Relaxed structures: β-Al0.25In0.25Ga1.5O3/β-Al0.5Ga1.5O3 on β-Al0.25Ga1.75O3(−201)

Each layer is strained to the substrate's lattice, and an alloy is one ordered cell. In a superlattice, the layers' middles were held while the interfaces relaxed.

A superlattice of the two layers (Al9Ga36In3O72), relaxed in r2SCAN:
120
Lattice="14.6675 0 0 0 3.023 0 5.8796 0 28.2339" pbc="T T T"
In 5.033 0 0.029
Al 9.75 0 0.014
Al 12.342 1.512 0.029
Ga 2.205 1.512 0.064
O 12.96 0 1.013
O 10.688 1.512 0.979
O 3.138 0 1.124
O 8.345 0 1.248
O 5.764 1.512 1.244
O 0.744 1.512 1.309
Ga 7.467 1.512 1.842
Ga 14.572 0 1.911
Ga 10.934 1.512 2.826
Ga 3.338 0 2.978
O 10.099 0 3.43
O 2.495 1.512 3.572
O 7.389 1.512 3.695
O 12.55 1.512 3.682
O 4.972 0 3.799
O 14.875 0 3.759
In 8.467 0 4.79
Ga 13.15 0 4.752
Al 1.106 1.512 4.761
Ga 5.617 1.512 4.802
O 14.129 1.512 5.742
O 1.714 0 5.767
O 6.557 0 5.866
O 11.697 0 6.02
O 9.159 1.512 6.02
O 4.175 1.512 6.083
Ga 10.85 1.512 6.638
Ga 3.325 0 6.668
Ga 14.355 1.512 7.587
Ga 6.754 0 7.725
O 13.506 0 8.183
O 5.921 1.512 8.343
O 3.627 0 8.529
O 10.803 1.512 8.484
O 15.96 1.512 8.463
O 8.387 0 8.568
Ga 16.576 0 9.521
In 11.909 0 9.575
Al 4.527 1.512 9.556
Ga 9.031 1.512 9.573
O 5.145 0 10.521
O 9.997 0 10.631
O 2.867 1.512 10.567
O 15.11 0 10.775
O 12.606 1.512 10.816
O 7.612 1.512 10.869
Ga 6.742 0 11.418
Ga 14.304 1.512 11.446
Ga 2.93 1.512 12.446
Ga 10.25 0 12.479
O 16.717 0 13.047
O 9.412 1.512 13.089
O 4.581 1.512 13.244
O 6.953 0 13.284
O 11.914 0 13.286
O 14.399 1.512 13.301
Ga 5.236 0 14.288
Al 15.309 0 14.301
Ga 7.926 1.512 14.312
Ga 12.605 1.512 14.263
O 15.955 1.512 15.25
O 8.591 0 15.34
O 13.63 0 15.278
O 6.199 1.512 15.332
O 3.768 0 15.524
O 11.144 1.512 15.557
Ga 10.254 0 16.103
Ga 17.577 1.512 16.105
Ga 13.708 0 17.143
Ga 6.365 1.512 17.195
O 12.845 1.512 17.743
O 5.478 0 17.767
O 15.378 0 17.92
O 10.339 0 17.977
O 8.012 1.512 18.013
O 17.795 1.512 17.966
Ga 16.05 1.512 18.935
Al 4.064 0 18.97
Al 8.67 0 18.956
Ga 11.34 1.512 18.989
O 4.715 1.512 19.923
O 12.015 0 19.997
O 17.059 0 19.951
O 9.597 1.512 19.971
O 7.247 0 20.156
O 14.562 1.512 20.187
Ga 6.368 1.512 20.729
Ga 13.682 0 20.755
Ga 17.141 0 21.812
Ga 9.788 1.512 21.838
O 8.909 0 22.411
O 16.262 1.512 22.38
O 13.765 0 22.617
O 18.808 0 22.57
O 6.559 1.512 22.596
O 11.441 1.512 22.644
Al 7.471 0 23.595
Al 12.092 0 23.597
Ga 14.77 1.512 23.601
Ga 19.483 1.512 23.578
O 8.117 1.512 24.539
O 5.797 0 24.597
O 13.038 1.512 24.567
O 15.429 0 24.656
O 10.679 0 24.813
O 17.969 1.512 24.81
Ga 9.761 1.512 25.328
Ga 17.11 0 25.416
Ga 13.409 1.512 26.394
Ga 5.818 0 26.467
O 12.562 0 26.968
O 19.61 1.512 27.04
O 9.791 1.512 27.187
O 7.446 0 27.275
O 17.291 0 27.274
O 15.006 1.512 27.287
